Relaxed structures: C2/c LuNbO4(010) on P41212 TeO2(110)

2 cells of LuNbO4(010) on 1 of TeO2(110), with [100] along [1-10]; the film is strained by +2.6% and −3.2% in the plane and +0.4% along its normal. The learned potential PET-MAD placed the film on the substrate, for up to three pairs of terminations. DFT then relaxed up to 6 Å on each side of the interface, with the rest of the substrate held and the rest of the film rigid, and the same atoms of each slab alone.

The interface (16 Lu, 16 Nb, 112 O and 24 Te atoms), relaxed in r2SCAN+rVV10:
168
Lattice="6.7541 0 0 0 7.6001 0 0 0 57.6" pbc="T T F"
O 5.139 2.938 6.98
Te 3.637 2.231 7.676
Te 6.246 7.58 7.785
O 4.346 0.399 7.982
O 0.322 1.213 8.902
O 6.204 6.059 8.852
O 3.799 2.478 9.585
O 2.92 5.314 9.689
O 1.272 3.252 10.458
O 5.357 4.215 10.71
Te 3.271 3.938 10.836
Te 6.542 5.653 10.933
Te 0.089 1.886 10.976
Te 3.306 7.555 11.106
O 5.351 7.076 11.334
O 1.258 0.441 11.406
O 3.745 1.356 12.325
O 2.918 6.146 12.323
O 0.411 2.395 12.99
O 6.377 5.246 13.033
O 4.713 3.311 13.947
O 2.041 4.289 13.947
Te 0 3.8 14.2
Te 3.531 1.9 14.354
Te 3.223 5.7 14.354
Te 0 0 14.508
O 4.713 0.489 14.761
O 2.041 7.111 14.761
O 0.407 1.411 15.69
O 6.347 6.189 15.69
O 3.784 2.389 16.395
O 2.97 5.211 16.395
O 1.336 3.311 17.324
O 5.418 4.289 17.324
Te 3.377 3.8 17.577
Te 0.154 1.9 17.731
Te 6.6 5.7 17.731
Te 3.377 0 17.886
O 1.336 0.489 18.139
O 5.418 7.111 18.139
O 3.784 1.411 19.067
O 2.97 6.189 19.067
O 0.407 2.389 19.772
O 6.347 5.211 19.772
O 4.713 3.311 20.701
O 2.041 4.289 20.701
Te 0 3.8 20.954
Te 3.531 1.9 21.108
Te 3.223 5.7 21.108
Te 0 0 21.263
O 4.713 0.489 21.516
O 2.041 7.111 21.516
O 0.362 1.482 22.378
O 6.331 6.258 22.546
O 3.92 2.385 23.121
O 3.11 5.2 23.153
O 1.456 3.307 23.943
O 5.558 4.251 24.244
Te 3.463 3.752 24.334
Te 0.29 1.913 24.464
Te 6.716 5.727 24.531
O 1.464 0.451 24.6
Te 3.517 0.171 24.666
O 5.494 6.988 25.193
O 3.867 1.616 25.718
O 2.852 6.508 26.055
O 0.835 2.346 26.428
O 0.034 5.099 26.659
Te 3.759 5.823 27.595
Te 0.741 3.727 27.675
O 2.649 4.211 27.682
O 2.89 6.739 28.919
O 1.289 1.74 29.84
O 4.291 1.76 29.837
O 4.751 5.089 29.854
O 0.814 5.253 29.861
Lu 2.776 5.532 30.79
Lu 6.157 1.649 30.896
Nb 2.804 1.674 30.876
Nb 6.154 5.382 30.992
O 6.067 7.23 31.639
O 2.724 3.45 31.692
O 2.829 7.489 31.732
O 6.23 3.614 31.81
O 0.945 1.531 32.521
O 4.572 1.756 32.513
O 4.348 5.348 32.492
O 1.195 5.571 32.48
Nb 4.445 3.551 33.252
Nb 1.091 7.359 33.253
Lu 1.072 3.554 33.498
Lu 4.442 7.356 33.488
O 2.49 0.092 34.409
O 3.031 3.2 34.392
O 5.853 3.905 34.407
O 6.407 6.999 34.365
O 4.751 1.327 35.196
O 0.766 1.981 35.195
O 1.374 5.127 35.196
O 4.144 5.781 35.195
Lu 2.759 1.656 36.104
Lu 6.136 5.456 36.104
Nb 6.136 1.656 36.37
Nb 2.759 5.456 36.37
O 6.018 3.433 37.155
O 2.876 3.678 37.15
O 2.64 7.234 37.155
O 6.253 7.478 37.15
O 4.33 1.534 37.831
O 1.188 1.777 37.836
O 0.953 5.334 37.831
O 4.565 5.577 37.836
Nb 1.069 3.556 38.614
Nb 4.446 7.356 38.614
Lu 4.446 3.554 38.883
Lu 1.069 7.354 38.883
O 5.83 0.084 39.79
O 6.439 3.227 39.789
O 2.453 3.884 39.79
O 3.062 7.027 39.789
O 1.374 1.327 40.575
O 4.144 1.981 40.574
O 4.751 5.127 40.575
O 0.766 5.781 40.574
Lu 6.136 1.656 41.482
Lu 2.759 5.456 41.482
Nb 2.759 1.656 41.749
Nb 6.136 5.456 41.749
O 2.64 3.433 42.533
O 6.253 3.678 42.529
O 6.018 7.234 42.533
O 2.876 7.478 42.529
O 0.953 1.534 43.21
O 4.565 1.777 43.214
O 4.33 5.334 43.21
O 1.188 5.577 43.214
Nb 4.446 3.556 43.993
Nb 1.069 7.356 43.993
Lu 1.069 3.554 44.262
Lu 4.446 7.354 44.262
O 2.453 0.084 45.168
O 3.062 3.227 45.168
O 5.83 3.884 45.168
O 6.439 7.027 45.168
O 4.728 1.313 46.012
O 0.787 1.998 46.01
O 1.351 5.113 46.012
O 4.165 5.798 46.01
Lu 2.757 1.655 46.904
Lu 6.134 5.455 46.904
Nb 6.135 1.656 47.158
Nb 2.758 5.456 47.158
O 6.014 3.438 47.899
O 2.875 3.672 47.898
O 2.637 7.238 47.899
O 6.253 7.472 47.898
O 4.389 1.544 48.716
O 1.124 1.768 48.717
O 1.012 5.344 48.716
O 4.501 5.568 48.717
Nb 1.067 3.556 49.512
Nb 4.444 7.356 49.512
Lu 4.441 3.555 49.565
Lu 1.064 7.355 49.565
O 6.35 3.536 50.588
O 2.536 3.575 50.589
O 2.973 7.336 50.588
O 5.913 7.375 50.589

The strained slab of C2/c LuNbO4(010) alone (16 Lu, 16 Nb and 64 O atoms), relaxed in r2SCAN+rVV10:
96
Lattice="6.7541 0 0 0 7.6001 0 0 0 34.56" pbc="T T F"
O 1.261 1.652 6.936
O 4.216 1.698 6.936
O 0.839 5.498 6.936
O 4.638 5.452 6.936
Nb 2.739 1.675 7.996
Lu 6.116 1.675 7.965
Lu 2.738 5.475 7.965
Nb 6.115 5.475 7.996
O 2.683 3.471 8.791
O 6.172 3.679 8.791
O 6.06 7.271 8.791
O 2.795 7.479 8.791
O 0.926 1.567 9.605
O 4.552 1.782 9.605
O 4.303 5.367 9.605
O 1.175 5.582 9.605
Nb 4.428 3.575 10.343
Nb 1.051 7.375 10.343
Lu 1.05 3.575 10.583
Lu 4.428 7.375 10.583
O 2.468 0.122 11.481
O 3.01 3.226 11.48
O 5.845 3.922 11.481
O 6.387 7.026 11.48
O 4.732 1.347 12.294
O 0.747 2.001 12.293
O 1.355 5.147 12.294
O 4.124 5.801 12.293
Lu 2.739 1.676 13.202
Lu 6.116 5.476 13.202
Nb 6.117 1.675 13.468
Nb 2.74 5.476 13.468
O 2.857 3.698 14.248
O 6.234 7.498 14.248
O 5.998 3.453 14.253
O 2.621 7.253 14.253
O 4.311 1.554 14.929
O 1.169 1.797 14.934
O 0.934 5.354 14.929
O 4.546 5.597 14.934
Nb 1.05 3.576 15.712
Nb 4.427 7.376 15.712
Lu 4.427 3.574 15.981
Lu 1.05 7.374 15.981
O 5.811 0.104 16.888
O 6.42 3.247 16.887
O 2.434 3.904 16.888
O 3.042 7.047 16.887
O 1.355 1.347 17.673
O 4.124 2.001 17.672
O 4.732 5.147 17.673
O 0.747 5.801 17.672
Lu 6.116 1.676 18.58
Lu 2.739 5.476 18.58
Nb 2.74 1.675 18.847
Nb 6.117 5.476 18.847
O 2.621 3.453 19.631
O 6.234 3.698 19.627
O 5.998 7.253 19.631
O 2.857 7.498 19.627
O 0.934 1.554 20.308
O 4.546 1.797 20.312
O 4.311 5.354 20.308
O 1.169 5.597 20.312
Nb 4.427 3.576 21.091
Nb 1.05 7.376 21.091
Lu 1.05 3.574 21.36
Lu 4.427 7.374 21.36
O 2.434 0.104 22.266
O 3.042 3.247 22.266
O 5.811 3.904 22.266
O 6.42 7.047 22.266
O 4.709 1.333 23.11
O 0.768 2.017 23.108
O 1.332 5.133 23.11
O 4.145 5.817 23.108
Lu 2.738 1.675 24.002
Lu 6.115 5.475 24.002
Nb 6.116 1.675 24.256
Nb 2.739 5.476 24.256
O 5.995 3.458 24.997
O 2.856 3.692 24.997
O 2.618 7.258 24.997
O 6.233 7.492 24.997
O 4.369 1.563 25.814
O 1.105 1.788 25.815
O 0.992 5.364 25.814
O 4.482 5.588 25.815
Nb 1.048 3.576 26.61
Nb 4.425 7.376 26.61
Lu 4.422 3.575 26.663
Lu 1.045 7.375 26.663
O 2.517 3.594 27.687
O 6.331 3.556 27.686
O 2.954 7.356 27.686
O 5.894 7.394 27.687

The interface (16 Lu, 16 Nb, 112 O and 24 Te atoms), relaxed in r2SCAN+rVV10:
168
Lattice="6.7541 0 0 0 7.6001 0 0 0 57.6" pbc="T T F"
O 4.801 0.999 7.041
Te 0.072 0.448 7.505
Te 3.284 1.982 7.509
O 2.216 0.449 7.774
O 0.128 1.951 8.617
O 6.411 6.646 8.642
O 3.731 2.397 9.32
O 2.911 5.323 9.383
O 5.436 4.394 10.128
O 1.33 3.455 10.47
Te 3.364 4.003 10.546
Te 6.614 5.776 10.639
Te 0.114 2.041 10.744
Te 3.362 7.571 10.834
O 1.271 0.549 10.913
O 5.359 7.1 11.195
O 2.868 6.176 12.044
O 3.705 1.386 12.059
O 6.356 5.154 12.678
O 0.426 2.323 12.819
O 4.713 3.311 13.685
O 2.041 4.289 13.685
Te 0 3.8 13.938
Te 3.531 1.9 14.092
Te 3.223 5.7 14.092
Te 0 0 14.246
O 4.713 0.489 14.499
O 2.041 7.111 14.499
O 0.407 1.411 15.428
O 6.347 6.189 15.428
O 3.784 2.389 16.133
O 2.97 5.211 16.133
O 1.336 3.311 17.062
O 5.418 4.289 17.062
Te 3.377 3.8 17.315
Te 0.154 1.9 17.469
Te 6.6 5.7 17.469
Te 3.377 0 17.623
O 1.336 0.489 17.876
O 5.418 7.111 17.876
O 3.784 1.411 18.805
O 2.97 6.189 18.805
O 0.407 2.389 19.51
O 6.347 5.211 19.51
O 4.713 3.311 20.439
O 2.041 4.289 20.439
Te 0 3.8 20.692
Te 3.531 1.9 20.846
Te 3.223 5.7 20.846
Te 0 0 21.001
O 4.713 0.489 21.253
O 2.041 7.111 21.253
O 6.299 6.133 22.108
O 0.402 1.355 22.25
O 3.838 2.379 22.902
O 3.011 5.169 22.893
O 1.359 3.285 23.864
O 5.471 4.332 24.021
Te 3.377 3.767 24.108
Te 6.642 5.81 24.152
Te 0.1 1.93 24.293
Te 3.355 0.147 24.433
O 5.406 7.179 24.524
O 1.282 0.561 24.81
O 3.802 1.456 25.602
O 3.034 6.199 25.692
O 0.087 2.711 26.321
O 0.047 5.628 26.261
Te 6.604 4.19 27.4
O 4.614 4.438 27.364
Te 3.766 6.185 27.484
O 2.24 5.548 28.32
O 0.632 2.046 29.757
O 3.616 2.016 29.76
O 0.138 5.944 29.783
O 4.161 6.074 29.845
Lu 2.144 5.834 30.598
Nb 2.128 2.039 30.812
Lu 5.499 2.04 30.81
Nb 5.569 5.886 30.993
O 2.156 0.231 31.583
O 2.092 3.863 31.564
O 5.565 4.032 31.634
O 5.473 0.099 31.734
O 0.361 1.956 32.435
O 3.907 2.158 32.423
O 3.699 5.742 32.419
O 0.548 5.956 32.42
Nb 0.463 0.161 33.176
Nb 3.813 3.958 33.158
Lu 3.833 0.149 33.419
Lu 0.452 3.95 33.411
O 1.88 0.505 34.313
O 2.404 3.606 34.302
O 5.238 4.299 34.298
O 5.805 7.405 34.33
O 4.135 1.725 35.116
O 0.151 2.379 35.115
O 0.758 5.525 35.116
O 3.528 6.179 35.115
Lu 2.143 2.054 36.024
Lu 5.52 5.854 36.024
Nb 5.52 2.053 36.29
Nb 2.143 5.853 36.29
O 2.025 0.031 37.075
O 5.638 0.276 37.07
O 5.402 3.831 37.075
O 2.261 4.076 37.07
O 3.714 1.932 37.751
O 0.573 2.174 37.756
O 0.337 5.732 37.751
O 3.95 5.974 37.756
Nb 3.83 0.153 38.534
Nb 0.453 3.953 38.534
Lu 0.454 0.151 38.803
Lu 3.831 3.951 38.803
O 5.214 0.481 39.71
O 5.823 3.624 39.71
O 1.837 4.282 39.71
O 2.446 7.424 39.71
O 0.758 1.725 40.495
O 3.528 2.379 40.494
O 4.135 5.525 40.495
O 0.151 6.179 40.494
Lu 5.52 2.054 41.403
Lu 2.143 5.854 41.403
Nb 2.143 2.053 41.669
Nb 5.52 5.853 41.669
O 2.261 0.276 42.449
O 5.638 4.076 42.449
O 5.402 0.031 42.453
O 2.025 3.831 42.453
O 0.337 1.932 43.13
O 3.95 2.174 43.135
O 3.714 5.732 43.13
O 0.573 5.974 43.135
Nb 0.453 0.153 43.913
Nb 3.83 3.953 43.913
Lu 3.831 0.151 44.182
Lu 0.454 3.951 44.182
O 1.837 0.481 45.089
O 2.446 3.624 45.088
O 5.214 4.282 45.089
O 5.823 7.424 45.088
O 4.113 1.71 45.932
O 0.172 2.395 45.93
O 0.736 5.51 45.932
O 3.549 6.195 45.93
Lu 2.142 2.053 46.824
Lu 5.519 5.853 46.824
Nb 5.52 2.053 47.078
Nb 2.143 5.853 47.078
O 2.021 0.036 47.819
O 5.637 0.269 47.819
O 5.398 3.836 47.819
O 2.26 4.069 47.819
O 3.773 1.941 48.637
O 0.509 2.166 48.637
O 0.396 5.741 48.637
O 3.886 5.965 48.637
Nb 3.828 0.153 49.432
Nb 0.451 3.953 49.432
Lu 0.449 0.152 49.485
Lu 3.826 3.953 49.485
O 2.358 0.133 50.508
O 5.297 0.172 50.509
O 5.735 3.933 50.508
O 1.92 3.972 50.509
